Relaxed surfaces of Ta5W3 (P4/mmm)

Miller indices refer to the conventional cell with roughly a = 3.3 Å, c = 13.1 Å. A slab's termination, or an adsorbate's site, needn't be the most stable one. Unless it was free, the lattice is the bulk crystal's, which may come from another functional.

A (001) slab (Ta5W3), relaxed in RPBE with the first 4 atoms held:
8
Lattice="3.2757 0 0 0 3.2757 0 0 0 26.2685" pbc="T T F"
Ta 1.638 1.638 6.318
W 0 0 7.743
Ta 1.638 1.638 9.386
Ta 0 0 11.154
W 1.638 1.638 12.706
Ta 0 0 14.343
W 1.638 1.638 16.024
Ta 0 0 17.44

A (001) slab with H added as an adsorbate (HTa20W12), relaxed in RPBE with the first 16 atoms held:
33
Lattice="6.5514 0 0 0 6.5514 0 0 0 26.2685" pbc="T T F"
Ta 0 0 6.31
Ta 3.276 0 6.31
Ta 0 3.276 6.31
Ta 3.276 3.276 6.31
W 1.638 1.638 7.726
W 4.914 1.638 7.726
W 1.638 4.914 7.726
W 4.914 4.914 7.726
Ta 0 0 9.407
Ta 3.276 0 9.407
Ta 0 3.276 9.407
Ta 3.276 3.276 9.407
W 1.638 1.638 11.046
W 4.914 1.638 11.046
W 1.638 4.914 11.046
W 4.914 4.914 11.046
Ta 0 0.001 12.596
Ta 3.276 0.003 12.596
Ta 0 3.274 12.596
Ta 3.276 3.273 12.596
Ta 1.641 1.638 14.379
Ta 4.911 1.638 14.379
Ta 1.651 4.914 14.362
Ta 4.901 4.914 14.362
W 0 0 15.984
W 3.276 0.01 16.014
W 0 3.275 15.984
W 3.276 3.266 16.014
Ta 1.688 4.914 17.397
Ta 4.863 4.914 17.397
Ta 1.503 1.638 17.528
Ta 5.049 1.638 17.528
H 0 1.638 18.816

A (001) slab with H added as an adsorbate (HTa20W12), relaxed in RPBE with the first 16 atoms held:
33
Lattice="6.5514 0 0 0 6.5514 0 0 0 26.2685" pbc="T T F"
Ta 1.638 1.638 6.318
Ta 4.914 1.638 6.318
Ta 1.638 4.914 6.318
Ta 4.914 4.914 6.318
W 0 0 7.743
W 3.276 0 7.743
W 0 3.276 7.743
W 3.276 3.276 7.743
Ta 1.638 1.638 9.386
Ta 4.914 1.638 9.386
Ta 1.638 4.914 9.386
Ta 4.914 4.914 9.386
Ta 0 0 11.154
Ta 3.276 0 11.154
Ta 0 3.276 11.154
Ta 3.276 3.276 11.154
W 1.638 1.637 12.703
W 4.914 1.636 12.703
W 1.638 4.915 12.703
W 4.914 4.916 12.703
Ta 3.287 3.276 14.339
Ta 6.54 3.276 14.339
Ta 3.279 0 14.357
Ta 6.548 0 14.357
W 1.638 1.639 16.002
W 4.914 1.63 16.026
W 1.638 4.912 16.002
W 4.914 4.921 16.026
Ta 3.334 3.276 17.406
Ta 6.493 3.276 17.406
Ta 0.139 0 17.53
Ta 3.136 0 17.53
H 1.638 0 18.826

A (001) slab with H added as an adsorbate (HTa20W12), relaxed in RPBE with the first 16 atoms held:
33
Lattice="6.5514 0 0 0 6.5514 0 0 0 26.2685" pbc="T T F"
Ta 0 0 6.31
Ta 3.276 0 6.31
Ta 0 3.276 6.31
Ta 3.276 3.276 6.31
W 1.638 1.638 7.726
W 4.914 1.638 7.726
W 1.638 4.914 7.726
W 4.914 4.914 7.726
Ta 0 0 9.407
Ta 3.276 0 9.407
Ta 0 3.276 9.407
Ta 3.276 3.276 9.407
W 1.638 1.638 11.046
W 4.914 1.638 11.046
W 1.638 4.914 11.046
W 4.914 4.914 11.046
Ta 0 0 12.595
Ta 3.276 0 12.59
Ta 0 3.276 12.59
Ta 3.276 3.276 12.597
Ta 1.634 1.634 14.367
Ta 4.918 1.634 14.367
Ta 1.634 4.918 14.367
Ta 4.918 4.918 14.367
W 0 0 16.015
W 3.276 0 16.01
W 0 3.276 16.01
W 3.276 3.276 15.996
Ta 1.662 1.662 17.438
Ta 4.89 1.662 17.438
Ta 1.662 4.89 17.438
Ta 4.89 4.89 17.438
H 0 0 17.951

A (001) slab with N added as an adsorbate (NTa20W12), relaxed in RPBE with the first 16 atoms held:
33
Lattice="6.5514 0 0 0 6.5514 0 0 0 26.2685" pbc="T T F"
Ta 0 0 6.31
Ta 3.276 0 6.31
Ta 0 3.276 6.31
Ta 3.276 3.276 6.31
W 1.638 1.638 7.726
W 4.914 1.638 7.726
W 1.638 4.914 7.726
W 4.914 4.914 7.726
Ta 0 0 9.407
Ta 3.276 0 9.407
Ta 0 3.276 9.407
Ta 3.276 3.276 9.407
W 1.638 1.638 11.046
W 4.914 1.638 11.046
W 1.638 4.914 11.046
W 4.914 4.914 11.046
Ta 0 0 12.595
Ta 3.276 0 12.599
Ta 0 3.276 12.599
Ta 3.276 3.276 12.607
Ta 1.664 1.664 14.375
Ta 4.888 1.664 14.375
Ta 1.664 4.888 14.375
Ta 4.887 4.887 14.375
W 0 0 15.818
W 3.276 0 16.031
W 0 3.276 16.031
W 3.276 3.276 16.076
Ta 1.534 1.534 17.502
Ta 5.019 1.534 17.502
Ta 1.534 5.019 17.502
Ta 5.019 5.019 17.503
N 0.001 0.001 18.052

A (001) slab with N added as an adsorbate (NTa20W12), relaxed in RPBE with the first 16 atoms held:
33
Lattice="6.5514 0 0 0 6.5514 0 0 0 26.2685" pbc="T T F"
Ta 1.638 1.638 6.318
Ta 4.914 1.638 6.318
Ta 1.638 4.914 6.318
Ta 4.914 4.914 6.318
W 0 0 7.743
W 3.276 0 7.743
W 0 3.276 7.743
W 3.276 3.276 7.743
Ta 1.638 1.638 9.386
Ta 4.914 1.638 9.386
Ta 1.638 4.914 9.386
Ta 4.914 4.914 9.386
Ta 0 0 11.154
Ta 3.276 0 11.154
Ta 0 3.276 11.154
Ta 3.276 3.276 11.154
W 1.638 1.638 12.688
W 4.914 1.638 12.709
W 1.638 4.914 12.709
W 4.913 4.913 12.718
Ta 3.296 3.296 14.359
Ta 6.531 3.296 14.359
Ta 3.296 6.531 14.359
Ta 6.531 6.531 14.359
W 1.638 1.638 15.843
W 4.913 1.637 16.046
W 1.637 4.913 16.046
W 4.913 4.913 16.096
Ta 0.105 0.105 17.513
Ta 3.17 0.105 17.513
Ta 0.105 3.17 17.513
Ta 3.171 3.171 17.513
N 1.638 1.638 18.071
